Relaxed surfaces of RbAlGd2Ta2O10 (P21/c)

Miller indices refer to the conventional cell with roughly a = 14.7 Å, b = 5.3 Å, c = 5.4 Å, beta = 89.0°. A slab's termination, or an adsorbate's site, needn't be the most stable one. Unless it was free, the lattice is the bulk crystal's, which may come from another functional.

A (21-2) slab (10 Al, 20 Gd, 100 O, 10 Rb and 20 Ta atoms), relaxed in r2SCAN+rVV10 with the first 75 atoms held:
160
Lattice="11.8617 0 0 2.5584 15.6146 0 0 0 29.6721" pbc="T T F"
Ta 2.611 13.627 12.307
O 7.534 4.352 12.396
O 2.575 6.629 12.376
O 4.52 14.394 12.402
Gd 9.426 0.515 12.504
O 11.086 8.654 12.477
O 4.058 0.551 12.629
O 10.047 14.46 12.595
O 11.632 2.834 12.681
O 2.814 11.904 12.668
O 5.336 2.894 12.856
Gd 1.376 4.518 12.9
Ta 10.792 7.013 13.076
Al 7.21 2.706 13.257
Rb 8.489 10.513 13.257
Ta 6.185 14.014 13.438
Gd 1.182 0.894 13.614
O 9.083 2.517 13.658
O 2.787 2.577 13.832
O 2.302 9.122 13.846
O 10.361 4.86 13.885
O 6.93 6.566 13.918
Gd 4.993 4.897 14.01
O 5.892 12.372 14.036
O 6.885 1.06 14.118
O 12.458 6.632 14.112
O 2.541 14.397 14.138
Ta 2.505 7.399 14.206
O 4.435 7.296 14.329
Al 10.781 3.092 14.389
Rb 12.06 10.9 14.389
O 7.825 14.503 14.448
O 9.718 7.402 14.639
Ta 9.754 14.401 14.571
O 2.816 5.125 14.659
O 6.368 9.427 14.741
O 11.663 15.167 14.665
Gd 4.708 1.288 14.767
O 11.201 1.324 14.892
O 6.913 3.607 14.945
O 9.957 12.677 14.931
O 5.329 15.233 14.859
O 0.618 3.667 15.12
Gd 8.519 5.291 15.163
Ta 6.074 7.786 15.339
Al 2.491 3.479 15.52
Rb 3.771 11.286 15.52
Ta 13.329 14.787 15.701
Gd 8.325 1.667 15.877
O 4.364 3.291 15.921
O 9.931 3.35 16.096
O 5.643 5.633 16.148
O 9.446 9.895 16.109
O 2.212 7.339 16.182
Gd 12.136 5.67 16.273
O 13.035 13.145 16.3
O 2.167 1.833 16.382
O 7.74 7.405 16.375
O 9.684 15.17 16.401
Ta 9.648 8.172 16.47
O 11.578 8.069 16.592
Al 6.063 3.865 16.652
Rb 7.342 11.673 16.652
O 3.106 15.276 16.712
Ta 5.036 15.174 16.834
O 4.387 0.325 16.929
O 9.959 5.898 16.923
O 5 8.175 16.903
Gd 11.851 2.061 17.031
O 13.511 10.201 17.004
O 9.914 0.391 17.122
O 6.483 2.097 17.156
O 2.195 4.38 17.208
O 5.239 13.45 17.195
O 7.762 4.44 17.383
O 8.147 5.323 7.093
Ta 8.334 4.751 8.723
O 7.772 2.924 9.079
O 11.577 7.252 9.201
O 10.09 4.882 9.375
O 4.42 4.862 9.483
Gd 2.689 3.302 9.669
O 1.966 5.624 9.74
Ta 11.92 5.607 9.779
O 12.294 3.479 9.93
O 7.362 5.711 10.029
Rb 9.678 9.239 9.964
O 9.168 14.013 9.956
Al 8.504 1.611 10.069
O 3.891 7.874 10.199
O 11.345 15.493 10.184
O 4.46 2.01 10.416
O 10.048 2.169 10.698
Gd 5.895 3.708 10.738
Ta 3.667 6.203 10.734
O 10.891 11.873 10.688
Ta 10.696 13.66 10.878
Rb 13.381 9.458 11.043
Al 11.91 2.017 11.079
Gd 8.154 15.586 11.238
O 1.886 1.905 11.359
O 7.443 1.776 11.513
O 11.643 5.735 11.636
O 7.146 8.329 11.588
O 3.264 4.095 11.687
O 11.619 0.331 11.803
O 5.348 5.896 11.807
O 12.649 13.775 11.816
Gd 9.693 4.119 11.863
O 7.237 13.706 11.917
O 9.19 6.477 12.003
Ta 7.229 6.593 11.952
Al 3.592 2.245 12.156
Rb 4.903 9.943 12.381
Gd 3.72 6.1 17.505
Al 9.673 4.289 17.759
Ta 13.224 8.585 17.753
Rb 10.97 11.992 17.908
Ta 8.633 15.566 17.972
Gd 3.592 2.421 18.062
O 11.57 4.064 18.117
O 5.159 4.037 18.312
O 12.841 6.37 18.301
O 9.388 2.619 18.448
O 9.397 7.958 18.392
O 8.249 13.923 18.552
O 2.41 0.323 18.687
O 3.055 8.176 18.672
Ta 4.986 8.772 18.738
Gd 7.524 6.475 18.785
O 4.75 10.564 18.827
O 7.669 0.455 18.893
Al 1.38 4.657 18.88
Rb 2.594 12.59 18.864
Ta 9.591 0.4 19.213
O 11.535 1.115 19.178
Gd 7.337 2.939 19.232
O 5.142 6.624 19.21
O 6.749 8.602 19.243
O 12.119 8.834 19.221
O 1.8 2.837 19.372
Gd 11.035 6.832 19.446
O 5.258 1.244 19.473
O 9.466 5.114 19.471
O 12.373 14.284 19.557
O 3.086 5.039 19.692
Al 4.961 4.935 19.903
Rb 5.926 13.087 19.981
O 6.725 4.813 20.235
Ta 1.269 0.768 20.303
Gd 10.754 3.188 20.296
O 12.342 4.926 20.561
O 9.316 1.505 20.738
O 3.59 14.704 20.805
O 4.534 3.557 21.239
Ta 4.752 1.665 21.27
O 2.956 1.19 21.44
Gd 2.139 3.722 21.394
O 0.531 2.135 21.536
O 5.803 1.048 22.515

A (021) slab (10 Al, 20 Gd, 100 O, 10 Rb and 20 Ta atoms), relaxed in r2SCAN+rVV10 with the first 64 atoms held:
160
Lattice="11.9604 0 0 0.2642 14.7772 0 0 0 29.1987" pbc="T T F"
O 10.749 1.748 12.276
O 6.745 0.218 12.525
O 6.75 3.349 12.574
O 7.221 10.689 12.559
O 1.995 1.745 12.713
O 0.668 11.246 12.694
O 0.653 14.378 12.705
O 2.301 8.804 12.781
Gd 8.481 1.737 12.901
O 0.318 3.904 12.955
Ta 2.298 4.04 13.048
Rb 8.386 7.294 13.025
Ta 2.515 10.549 13.001
Al 2.538 14.683 13.025
O 4.495 10.685 13.095
Gd 8.292 12.852 13.148
O 4.159 0.211 13.344
O 2.511 5.785 13.268
O 2.818 12.844 13.336
O 4.145 3.343 13.355
O 9.552 3.9 13.49
O 10.023 11.239 13.475
O 10.027 14.371 13.524
O 6.023 12.84 13.773
O 5.841 5.779 13.958
Gd 0.118 1.726 14.132
Ta 5.874 4.029 14.236
Rb 11.961 7.284 14.211
Ta 6.088 10.539 14.185
Al 6.113 14.673 14.211
Gd 11.845 12.842 14.289
O 6.121 8.789 14.463
O 5.939 1.728 14.648
O 1.935 0.197 14.897
O 1.94 3.329 14.946
O 2.411 10.668 14.931
O 9.145 1.724 15.085
O 7.818 11.225 15.066
O 7.803 14.357 15.077
O 9.451 8.783 15.153
Gd 3.67 1.716 15.273
O 7.468 3.884 15.327
Ta 9.448 4.019 15.42
Rb 3.576 7.274 15.397
Ta 9.665 10.528 15.373
Al 9.688 14.662 15.397
O 11.645 10.664 15.467
Gd 3.482 12.831 15.52
O 9.661 5.764 15.64
O 11.31 0.19 15.716
O 11.295 3.322 15.727
O 9.968 12.823 15.708
O 5.213 11.219 15.847
O 4.742 3.879 15.862
O 5.217 14.35 15.897
O 1.213 12.82 16.145
O 1.031 5.758 16.33
Gd 7.268 1.705 16.504
Ta 1.064 4.009 16.608
Rb 7.151 7.263 16.583
Ta 1.278 10.518 16.557
Al 1.303 14.652 16.583
Gd 7.034 12.821 16.661
O 1.311 8.768 16.835
O 0.174 9.275 7.54
O 10.67 11.949 7.973
O 3.101 4.674 8.227
O 3.82 10.103 8.176
Ta 12.082 10.844 8.341
Rb 7.188 6.899 8.401
O 7.538 4.203 8.529
Gd 6.294 13.071 8.545
O 3.945 13.323 8.564
O 1.672 11.969 8.66
O 7.696 11.458 8.795
O 7.866 14.36 8.883
Ta 3.514 11.464 9.211
O 2.9 1.595 9.284
Ta 3.394 3.506 9.49
Gd 9.476 12.961 9.573
Al 3.789 14.748 9.646
Rb 0.395 7.291 9.984
O 5.11 3.54 10.138
O 5.334 11.539 10.11
O 11.733 3.557 10.243
O 11.959 10.506 10.195
O 11.86 14.689 10.211
Ta 7.247 3.918 10.253
O 6.777 8.991 10.265
O 5.428 14.653 10.293
Ta 7.236 10.685 10.526
Al 7.217 0.087 10.616
O 6.972 1.838 10.556
Gd 0.743 1.728 10.723
O 6.93 5.626 10.832
O 9.218 10.708 10.768
Gd 1.023 12.85 10.904
O 9.005 3.499 11.006
O 2.847 11.236 11.035
O 7.357 12.893 11.029
O 8.941 0.028 11.14
O 2.45 3.92 11.07
O 2.867 14.284 11.085
O 10.792 12.741 11.503
O 10.633 5.912 11.584
Ta 10.669 4.133 11.692
Rb 4.877 7.279 11.783
Ta 10.816 10.521 11.814
Al 10.845 14.66 11.81
Gd 5.188 1.842 11.866
Gd 4.827 12.917 11.962
O 10.846 8.81 12.248
O 1.163 1.761 17.085
O 9.104 0.154 17.433
O 4.41 1.701 17.436
O 9.653 10.454 17.421
O 2.984 11.315 17.37
Gd 10.852 1.708 17.485
O 9.098 3.317 17.504
O 2.985 14.335 17.451
Rb 10.904 7.351 17.674
Gd 11.087 12.644 17.684
Al 4.905 14.634 17.697
O 2.614 3.928 17.768
O 4.553 8.793 17.769
Ta 4.585 3.914 17.872
O 6.786 10.418 17.896
Ta 4.709 10.591 17.888
O 6.518 0.16 18.036
O 5.14 12.801 17.955
O 11.752 3.901 18.146
O 0.298 14.489 18.087
O 6.578 3.267 18.183
O 4.924 5.638 18.236
O 0.49 11.12 18.211
Rb 2.477 7.051 18.717
O 8.327 12.612 18.733
Ta 8.36 10.7 18.78
O 7.984 5.831 18.968
Gd 2.483 1.649 19.097
Ta 8.183 4.074 19.051
Al 8.918 14.264 19.074
Gd 3.129 12.945 19.283
O 4.172 0.098 19.567
O 4.298 3.056 19.626
Gd 5.918 1.514 19.742
O 4.3 10.958 19.664
O 10.502 13.622 19.743
Al 11.973 14.627 19.814
O 10.893 1.457 19.895
Rb 6.112 7.725 19.946
Ta 11.84 4.153 19.981
O 0.331 5.862 20.157
O 8.454 9.63 20.186
O 9.886 3.931 20.275
O 1.653 14.431 20.323
O 8.02 0.495 20.356
O 1.229 3.044 20.527
O 7.521 3.118 20.623
Gd 9.275 1.941 21.231

A (112) slab (10 Al, 20 Gd, 100 O, 10 Rb and 20 Ta atoms), relaxed in r2SCAN+rVV10 with the first 58 atoms held:
160
Lattice="11.8617 0 0 4.8515 14.9292 0 0 0 27.8128" pbc="T T F"
O 7.622 10.257 11.707
O 11.736 11.878 11.703
O 5.314 2.255 11.865
O 3.466 7.742 12.041
O 13.934 13.385 11.956
O 7.639 13.359 12.139
Gd 1.376 0.582 12.191
Ta 7.223 2.895 12.298
Ta 3.76 9.476 12.255
O 9.153 2.748 12.36
Gd 9.559 11.785 12.385
O 4.191 11.761 12.513
O 2.575 2.701 12.685
O 7.02 4.593 12.76
Rb 13.207 6.1 12.869
Al 15.633 13.565 12.869
O 7.532 7.607 12.977
O 11.977 9.499 13.052
O 10.361 0.439 13.224
Gd 4.993 0.415 13.352
Ta 7.329 9.306 13.44
O 5.399 9.452 13.377
Ta 10.792 2.724 13.483
Gd 13.177 11.618 13.546
O 11.765 13.77 13.598
O 11.086 4.458 13.696
O 5.47 13.744 13.781
O 9.238 9.945 13.872
O 2.816 0.322 14.034
O 6.93 1.943 14.03
Rb 4.917 5.929 14.052
O 14.766 9.916 14.075
O 7.018 11.537 14.071
Al 7.343 13.394 14.052
O 12.458 1.914 14.232
O 9.216 13.044 14.324
O 10.61 7.401 14.408
O 14.782 13.018 14.507
Gd 8.519 0.241 14.559
Ta 10.904 9.135 14.622
O 4.435 2.407 14.728
Ta 2.505 2.553 14.665
Gd 4.841 11.444 14.753
O 11.335 11.42 14.881
O 9.718 2.36 15.052
O 2.302 4.252 15.128
Rb 8.489 5.759 15.236
Al 10.914 13.224 15.236
O 2.814 7.266 15.345
O 7.259 9.158 15.42
O 5.643 0.098 15.592
Gd 0.275 0.074 15.72
O 12.543 9.111 15.745
Ta 14.473 8.964 15.807
Ta 6.074 2.383 15.85
Gd 8.458 11.277 15.914
O 7.047 13.429 15.966
O 6.368 4.117 16.064
O 8.245 4.341 7.696
O 12.728 2.781 7.888
Rb 10.042 6.719 7.995
O 7.619 1.201 8.1
O 15.073 10.327 8.248
O 9.511 10.18 8.285
O 5.007 8.124 8.418
O 12.457 13.165 8.627
Ta 8.257 2.915 8.728
Gd 2.365 1.157 8.752
Ta 4.926 9.856 8.797
Gd 10.546 12.05 8.801
O 9.276 14.339 8.835
Al 13.181 14.677 8.87
O 6.775 10.493 9.037
O 14.866 14.31 9.113
O 4.259 2.553 9.27
O 9.957 2.538 9.356
Rb 2.512 6.656 9.354
O 12.241 10.562 9.357
O 4.604 12.213 9.412
Ta 11.949 3.118 9.519
Al 4.849 13.999 9.526
O 12.128 0.887 9.569
O 11.533 4.873 9.589
Gd 14.193 11.841 9.611
O 6.683 13.825 9.569
O 8.31 7.987 9.713
Gd 5.628 0.906 9.804
Ta 8.468 9.775 9.776
O 1.891 3.048 10.226
O 8.868 12.078 10.233
O 7.24 3.143 10.294
Al 8.33 13.825 10.375
O 7.771 0.23 10.601
Rb 6.099 6.575 10.574
O 12.227 7.887 10.611
O 4.836 9.77 10.689
O 3.276 0.724 10.872
Gd 10.049 0.793 11.011
Ta 12.023 9.627 10.994
O 10.098 9.807 11.01
Ta 3.619 3.11 11.053
Gd 6.058 11.902 11.145
O 3.954 4.853 11.209
O 4.637 14.075 11.342
O 13.974 10.263 11.436
O 10.347 14.142 11.42
O 11.609 2.361 11.662
Rb 9.852 6.452 11.719
Al 12.115 13.666 11.732
O 4.507 9.571 16.229
O 12.612 13.438 16.154
O 9.999 0.006 16.38
O 2.292 1.635 16.433
O 14.214 11.192 16.443
Al 14.471 13.056 16.394
Rb 11.941 5.553 16.548
O 10.091 9.582 16.526
O 7.695 1.536 16.627
O 4.51 12.87 16.677
O 10.034 12.625 16.82
Gd 8.676 14.739 16.921
O 5.953 7.076 17.062
Ta 6.163 8.85 17.082
O 6.507 11.134 17.122
Ta 9.56 2.118 17.155
Gd 12.069 11.271 17.164
O 4.972 1.999 17.406
O 9.378 3.853 17.505
O 11.527 1.886 17.553
Al 6.244 12.928 17.583
O 14.403 8.685 17.798
O 5.96 14.758 17.919
Ta 1.548 2.057 18.13
O 7.878 9.076 18.112
O 1.618 3.816 18.203
Rb 3.601 5.803 18.322
Gd 3.819 10.965 18.313
O 14.246 13.076 18.275
Ta 9.814 9.079 18.363
O 7.943 12.813 18.424
Gd 12.215 14.607 18.414
Al 9.773 12.672 18.695
O 9.87 14.53 18.74
O 9.285 1.073 18.76
Rb 7.408 5.233 18.843
O 9.898 7.352 18.752
O 5.425 9.429 18.813
O 11.744 9.482 18.759
Gd 15.771 14.437 18.796
O 11.538 12.538 18.92
O 5.317 12.434 19.179
O 2.922 1.493 19.334
Ta 4.924 1.923 19.316
O 9.391 10.843 19.279
Ta 13.456 8.865 19.418
Gd 7.086 10.902 19.351
O 4.973 3.661 19.684
O 6.582 1.346 19.834
O 14.421 10.296 20.044
O 13.629 7.346 20.3

A (121) slab (10 Al, 20 Gd, 100 O, 10 Rb and 20 Ta atoms), relaxed in r2SCAN+rVV10 with the first 63 atoms held:
160
Lattice="11.9604 0 0 -4.5462 14.9457 0 0 0 28.4425" pbc="T T F"
O -1.937 12.863 12.091
O 6.023 14.491 12.132
Al 10.66 1.423 12.273
Rb 8.386 8.896 12.273
O 10.749 3.302 12.414
O 6.75 4.93 12.455
Gd -0.116 14.574 12.641
O 0.318 5.538 12.742
O 1.995 3.367 12.846
Ta 2.298 5.687 12.812
O 2.511 7.445 12.753
O 6.745 1.83 12.903
Ta 6.088 12.283 12.904
Gd 8.481 3.39 13.033
O 0.389 1.249 13.178
O 4.145 5.047 13.226
O 9.552 5.618 13.271
Al 2.274 1.601 13.446
O 5.841 7.548 13.435
Rb 0.001 9.074 13.446
O 6.121 10.6 13.456
O 2.411 12.53 13.62
O 4.159 1.953 13.713
O 7.818 13.101 13.665
Gd 3.482 14.759 13.859
O 9.763 1.372 13.989
Ta 5.874 5.865 13.988
O -1.993 14.781 14.045
O -2.509 10.703 14.138
Ta -2.296 12.462 14.079
O -0.316 12.61 14.149
Gd 0.118 3.574 14.251
O 5.213 13.218 14.437
O 1.213 14.847 14.477
Al 5.849 1.779 14.618
Rb 3.576 9.252 14.618
O 5.939 3.658 14.759
O 1.94 5.286 14.8
Gd 7.034 14.93 14.986
O 7.468 5.894 15.087
O -2.299 7.801 15.098
O 1.935 2.186 15.248
O 9.145 3.723 15.192
Ta 9.448 6.042 15.158
Ta 1.278 12.639 15.249
Gd 3.67 3.745 15.378
O 7.539 1.605 15.524
O -0.666 5.403 15.572
O 4.742 5.974 15.617
Al 9.424 1.957 15.791
O 1.031 7.904 15.78
Rb 7.151 9.43 15.791
O 1.311 10.956 15.802
O -2.4 12.886 15.965
O 3.007 13.457 16.01
O -0.651 2.309 16.058
Gd 3.218 0.169 16.204
O 4.953 1.728 16.334
Ta 1.064 6.221 16.333
O 9.704 0.191 16.39
Ta 4.854 12.817 16.424
O 4.641 11.059 16.484
O 6.835 12.966 16.495
O -0.19 5.575 6.932
O -0.058 2.329 7.884
Gd -2.068 13.988 7.99
Ta -0.336 4.23 8.079
O 9.74 4.122 8.161
Rb 9.597 7.165 8.193
O 7.634 13.949 8.184
O 4.118 0.349 8.5
O 7.636 10.627 8.478
O 1.766 4.248 8.573
O 3.472 6.663 8.574
O -0.428 12.53 8.747
O 10.076 0.511 8.773
Al -0.13 0.791 8.787
O 5.428 12.366 8.99
Rb 5.44 8.742 9.117
Ta 7.228 12.223 9.172
O 1.744 0.764 9.291
Gd 9.056 2.344 9.289
Ta 3.294 5.059 9.327
Gd 1.285 14.109 9.347
O 7.476 0.626 9.426
O 7.318 6.587 9.652
O 2.775 12.539 9.826
O -2.75 12.816 9.755
Al 3.466 1.217 9.911
O 3.479 2.973 10.063
O -0.344 4.618 10.06
Rb 1.213 8.234 10.124
O 5.102 4.981 10.235
Gd 4.584 14.048 10.216
O 6.896 3.041 10.412
Ta 7.045 5.043 10.533
Ta -1.113 11.987 10.471
O -0.316 1.368 10.617
Gd 1.206 2.989 10.708
O -1.174 10.227 10.66
O 5.126 0.936 10.861
O 8.935 4.614 10.903
O 2.333 5.384 10.895
O -1.394 7.098 10.978
Al 7.061 1.214 11.145
O 7.116 12.24 11.158
O 0.528 12.797 11.254
O 8.931 1.595 11.453
Ta -1.293 5.426 11.596
Gd -3.666 14.398 11.577
O 2.676 0.965 11.657
O 2.057 10.348 11.7
Ta 2.484 12.077 11.667
O 2.637 14.412 11.764
Gd 4.857 3.166 11.881
O 4.43 12.217 11.904
Gd 7.235 3.965 16.552
O 0.875 0.289 16.86
Al 1.089 2.196 16.937
O 1.275 4.029 16.867
O 0.502 13.593 16.85
O 9.039 5.571 17.143
Gd 6.701 0.459 17.263
O 2.763 6.251 17.302
Rb -1.281 9.361 17.423
O 9.112 2.494 17.504
O 4.535 4.025 17.545
Gd -1.049 4.179 17.644
Ta 4.675 6.392 17.58
O 2.705 2.024 17.685
O 5.023 8.147 17.651
Ta -3.549 12.9 17.716
Rb 2.481 9.706 17.99
O 6.572 5.703 18.068
O 0.194 6.045 18.055
O 8.427 11.144 18.084
Gd 11.012 0.577 18.309
Al 4.335 2.226 18.262
O 4.715 13.278 18.382
O -1.757 13.61 18.408
O 4.853 0.554 18.627
O 0.124 2.46 18.594
O 6.794 2.739 18.719
Ta 0.079 13.429 18.717
Gd 2.378 4.315 18.771
Al 8.513 2.623 19.125
Ta 8.297 5.952 19.084
O 0.329 11.701 19.054
O 7.471 13.738 19.086
O 8.883 7.631 19.199
O 2.068 13.871 19.293
O 4.124 5.908 19.405
O 9.272 4.205 19.472
Rb 6.844 9.529 19.632
O 8.915 0.972 19.759
O 3.912 3.032 19.844
Gd 5.594 4.398 19.913
Ta 3.836 14.027 19.87
O 7.272 5.703 20.612
O 4.161 13.181 21.356

A (212) slab (10 Al, 20 Gd, 100 O, 10 Rb and 20 Ta atoms, net moment 2 μB), relaxed in r2SCAN+rVV10 with the first 66 atoms held:
160
Lattice="11.8617 0 0 -2.292 15.4528 0 0 0 28.9478" pbc="T T F"
Rb 8.489 3.877 12.187
Al 7.343 11.604 12.187
Ta 6.074 0.447 12.276
O 9.216 11.216 12.401
O 2.814 5.35 12.525
O 7.667 13.442 12.453
Gd 4.841 9.57 12.58
O 2.921 11.162 12.578
O -0.527 9.526 12.703
O -0.08 15.044 12.697
O 6.368 2.128 12.753
O 7.259 7.208 12.889
O 5.448 14.984 12.893
Gd 1.509 13.281 12.959
Ta 2.611 6.958 13.242
O 0.681 7.112 13.203
Rb 0.199 3.527 13.33
Al -0.947 11.254 13.33
Ta 9.648 0.097 13.419
O 9.286 15.395 13.458
Gd 8.458 9.226 13.702
O 4.52 7.523 13.768
O 2.708 15.299 13.772
O 5.892 4.927 13.908
O 10.047 7.463 13.963
O -1.367 12.982 13.958
O 9.446 1.705 14.136
O 7.047 11.345 14.083
Gd 5.126 12.938 14.081
O 2.3 9.066 14.207
O 0.751 11.291 14.259
Ta 6.185 6.608 14.384
Rb 3.771 3.178 14.474
Al 2.625 10.904 14.474
Ta -0.936 15.2 14.563
O 4.498 10.516 14.688
O 2.949 12.742 14.74
O 9.957 4.65 14.812
Gd 0.123 8.87 14.867
O 10.064 10.462 14.865
O 1.649 1.428 15.04
O 6.616 8.826 14.99
O 7.063 14.344 14.985
O 2.541 6.508 15.176
Gd 8.652 12.581 15.246
O 0.729 14.285 15.18
Ta 9.754 6.258 15.529
O 7.825 6.412 15.49
Rb 7.342 2.828 15.618
Al 6.196 10.554 15.618
O 4.568 14.696 15.745
Ta 2.638 14.85 15.706
Gd 3.74 8.527 15.989
O -0.199 6.823 16.055
O -2.01 14.6 16.059
O 1.173 4.227 16.195
O 5.776 12.282 16.245
O 5.329 6.763 16.25
O 4.727 1.005 16.423
O 2.328 10.646 16.37
Gd 0.408 12.238 16.368
O 9.443 8.366 16.495
O 7.895 10.591 16.547
Ta 1.467 5.908 16.672
Rb 10.914 2.478 16.761
Al 9.768 10.204 16.761
Rb 8.86 6.89 7.722
O 0.03 6.847 7.904
O 4.856 8.89 8.295
O 10.294 9.098 8.349
Ta 0.115 8.391 8.794
O 2.018 8.84 9.034
O 3.601 6.368 9.227
Gd 5.86 10.583 9.347
O 7.61 9.039 9.432
O 0.669 15.083 9.376
O 4.574 12.709 9.528
Ta 3.764 8.111 9.575
Gd 2.813 14.384 9.625
O -1.477 12.578 9.783
Rb 1.196 4.98 9.855
O 0.008 10.339 9.879
O 7.563 6.17 10.137
Gd 9.437 10.399 10.051
Al 0.145 12.054 10.121
Ta 10.889 1.227 10.24
O 1.888 12.381 10.183
O 7.515 11.907 10.289
O 6.83 0.158 10.419
O 11.062 2.95 10.502
O 4.012 10.239 10.507
O 0.503 0.142 10.557
O 0.08 7.733 10.586
O 2.287 2.35 10.779
Gd 6.01 13.869 10.791
Ta 2.503 0.586 10.914
Rb 5.009 4.675 10.926
Ta 7.316 7.787 10.873
O 5.394 7.945 10.857
Al 3.662 11.955 11.039
O 4.388 0.514 11.287
O 9.607 0.544 11.38
O 9.253 8.286 11.458
Gd 1.395 9.751 11.53
O 2.911 8.079 11.645
O 10.55 5.594 11.795
Gd 9.817 13.503 11.779
O 3.439 13.656 11.757
O -0.081 12.1 11.905
O 6.994 9.782 11.963
O 5.442 11.953 11.999
Ta -1.024 7.305 12.119
Ta 6.222 14.543 16.833
O -0.213 9.81 16.929
O 10.069 12.033 16.958
Gd 7.336 8.302 17.079
O 5.412 9.645 17.132
O 8.73 0.816 17.183
O 1.855 8.181 17.187
O 2.379 13.633 17.253
O 9.73 5.648 17.494
Gd 3.847 11.904 17.539
O 7.847 13.607 17.471
O 3.174 5.873 17.778
Al 1.485 9.933 17.921
Ta 5.068 5.94 17.993
O -0.124 13.998 18.047
Rb 2.578 1.617 18.135
Ta -2.045 14.131 18.056
O 5.36 4.202 18.228
Gd -0.752 7.894 18.184
O 7.045 6.329 18.36
O 5.22 14.006 18.427
O 0.74 6.22 18.512
O 1.045 11.592 18.463
O 0.024 0.335 18.643
O 9.519 9.879 18.575
O 3.31 9.693 18.736
Gd 7.711 11.64 18.752
Al 5.161 9.474 18.941
Ta 8.672 5.744 19.047
O 4.766 7.557 19.144
O 5.387 11.285 19.226
Gd 2.406 7.62 19.301
O 7.028 9.218 19.316
Ta 1.418 13.642 19.32
O 0.68 9.069 19.411
Rb 6.516 1.562 19.514
O 9.478 12.834 19.464
O 1.855 15.347 19.655
O 9.323 7.383 19.822
O 3.183 12.75 19.781
O 8.554 4.237 19.934
Al 8.699 9.087 19.995
Gd -0.837 11.238 20.062
Ta 4.949 13.356 20.188
O 6.599 12.459 20.672
O 0.384 13 20.699
O 9.431 10.132 21.113
O 4.889 14.787 21.199

A (221) slab (10 Al, 20 Gd, 100 O, 10 Rb and 20 Ta atoms), relaxed in r2SCAN+rVV10 with the first 68 atoms held:
160
Lattice="11.9604 0 0 2.6039 15.4802 0 0 0 29.0452" pbc="T T F"
O 5.939 5.413 12.113
Al 5.849 3.535 12.258
Rb 7.151 11.275 12.258
O 5.759 1.657 12.403
Ta 4.854 14.72 12.371
O 6.835 14.877 12.418
O 9.145 5.544 12.53
O 12.991 9.766 12.479
O 9.759 0.042 12.61
O 4.742 7.833 12.609
Gd 3.67 5.594 12.711
O 11.295 7.261 12.652
O 4.641 12.991 12.696
O 1.935 4.033 12.819
Gd 11.581 1.817 12.894
O 7.539 3.501 13.18
Ta 13.024 8.185 13.28
Al 9.424 3.889 13.39
Rb 10.726 11.629 13.39
Ta 8.428 15.073 13.501
O 11.31 4.277 13.601
Gd 7.268 5.961 13.887
O 4.953 3.745 13.962
O 7.554 0.516 14.129
Gd 3.218 2.184 14.07
O 4.851 10.267 14.085
O 9.09 7.736 14.171
O 4.75 15.425 14.171
O 9.704 2.234 14.25
O 8.461 13.492 14.302
O 1.129 6.12 14.377
O 2.657 8.381 14.363
Ta 4.637 8.538 14.41
Al 1.039 4.242 14.523
Rb 2.341 11.983 14.523
Ta 12.004 15.427 14.635
O 11.381 0.104 14.682
O 0.949 2.364 14.668
O 8.181 10.473 14.743
O 4.334 6.251 14.795
O 4.948 0.749 14.874
O 6.484 7.969 14.916
O 11.892 8.54 14.874
Gd 10.82 6.301 14.976
O 11.791 13.698 14.96
O 9.085 4.74 15.083
Gd 6.77 2.524 15.158
O 2.728 4.208 15.444
Ta 8.214 8.893 15.545
Al 4.614 4.596 15.655
Rb 5.916 12.336 15.655
Ta 1.014 0.299 15.765
O 6.499 4.984 15.866
O 12.103 4.452 16.226
Gd 2.457 6.668 16.151
Gd 10.368 2.891 16.334
O 12.001 10.974 16.349
O 9.296 0.652 16.436
O 2.743 1.223 16.394
O 4.279 8.443 16.435
O 4.893 2.941 16.515
O 8.279 6.827 16.642
O 9.807 9.088 16.627
O 3.65 14.199 16.566
Ta 11.787 9.245 16.674
Al 8.189 4.949 16.787
Rb 9.491 12.69 16.787
O 8.099 3.071 16.932
O 9.968 6.879 7.388
O 2.815 6.464 7.743
Rb 7.465 8.373 7.773
Ta 10.516 6.136 8.891
O 10.035 4.265 9.275
O 12.251 6.378 9.41
Ta 2.415 6.81 9.409
O 8.285 15.229 9.406
O 2.802 2.313 9.547
O 2.019 8.596 9.497
O 6.875 6.498 9.6
O 10.871 1.115 9.688
O 9.776 12.535 9.677
Gd 1.26 0.951 9.774
Rb 11.818 10.267 9.877
Ta 9.678 14.266 10.083
O 11.239 15.398 10.07
Al 10.687 2.859 10.153
O 5.927 9.149 10.176
O 4.163 6.772 10.338
O 9.619 7.009 10.291
O 5.231 14.923 10.432
O 2.171 4.993 10.462
O 13.125 13.282 10.49
Gd 4.406 1.197 10.621
Gd 7.924 4.957 10.648
O 6.874 3.083 10.667
O 12.309 3.005 10.812
Ta 5.831 7.488 10.851
Ta 13.033 14.997 10.869
Al 2.442 3.343 11.049
Rb 3.476 10.301 11.015
O 4.173 3.444 11.538
O 9.758 2.913 11.663
Gd 12.339 5.376 11.721
O 2.874 15.291 11.682
O 9.643 9.527 11.81
Gd 7.92 1.526 11.865
O 9.547 14.524 11.947
O 2.3 1.538 12.002
O 1.9 7.025 12.016
O 7.495 7.597 12.079
Ta 9.415 7.796 12.15
Ta 4.606 0.655 16.889
O 6.547 0.912 17.02
O 11.581 6.938 17.009
O 12.158 1.437 17.144
Gd 6.044 6.956 17.078
O 6.974 9.263 17.051
O 6.956 14.404 17.109
O 1.784 8.694 17.188
O 3.219 11.303 17.255
Gd 1.808 3.221 17.384
O 4.278 5.531 17.447
O 9.867 4.917 17.686
Ta 3.41 9.641 17.804
Rb 13.014 13.324 17.845
Al 11.765 5.286 17.867
O 1.698 5.669 18.073
Ta 8.205 0.983 18.159
O 7.159 5.237 18.258
O 9.904 1.983 18.524
Gd 6.018 3.325 18.467
Gd 9.665 7.408 18.585
O 11.492 8.967 18.617
O 7.332 11.669 18.607
O 11.966 3.617 18.662
O 10.848 14.794 18.738
O 4.542 1.212 18.827
Ta 7.029 9.934 18.789
O 5.052 9.856 19.034
Rb 4.782 13.721 19.007
Al 3.801 5.345 19.196
O 3.245 3.672 19.3
Gd 13.034 7.504 19.256
Ta 11.606 1.442 19.369
O 1.671 1.354 19.456
O 7.423 2.093 19.492
O 11.306 6.104 19.539
O 6.115 7.512 19.46
O 8.456 9.104 19.573
O 2.699 9.255 19.577
O 14.065 15.159 19.598
Gd 9.964 4.111 19.883
Al 6.885 5.912 19.858
Ta 3.309 1.938 20.083
O 5.382 4.969 20.051
O 3.183 6.696 20.127
O 8.522 5.856 20.395
Gd 4.419 8.299 20.587
O 11.06 2.36 20.872
O 3.643 1.721 21.779
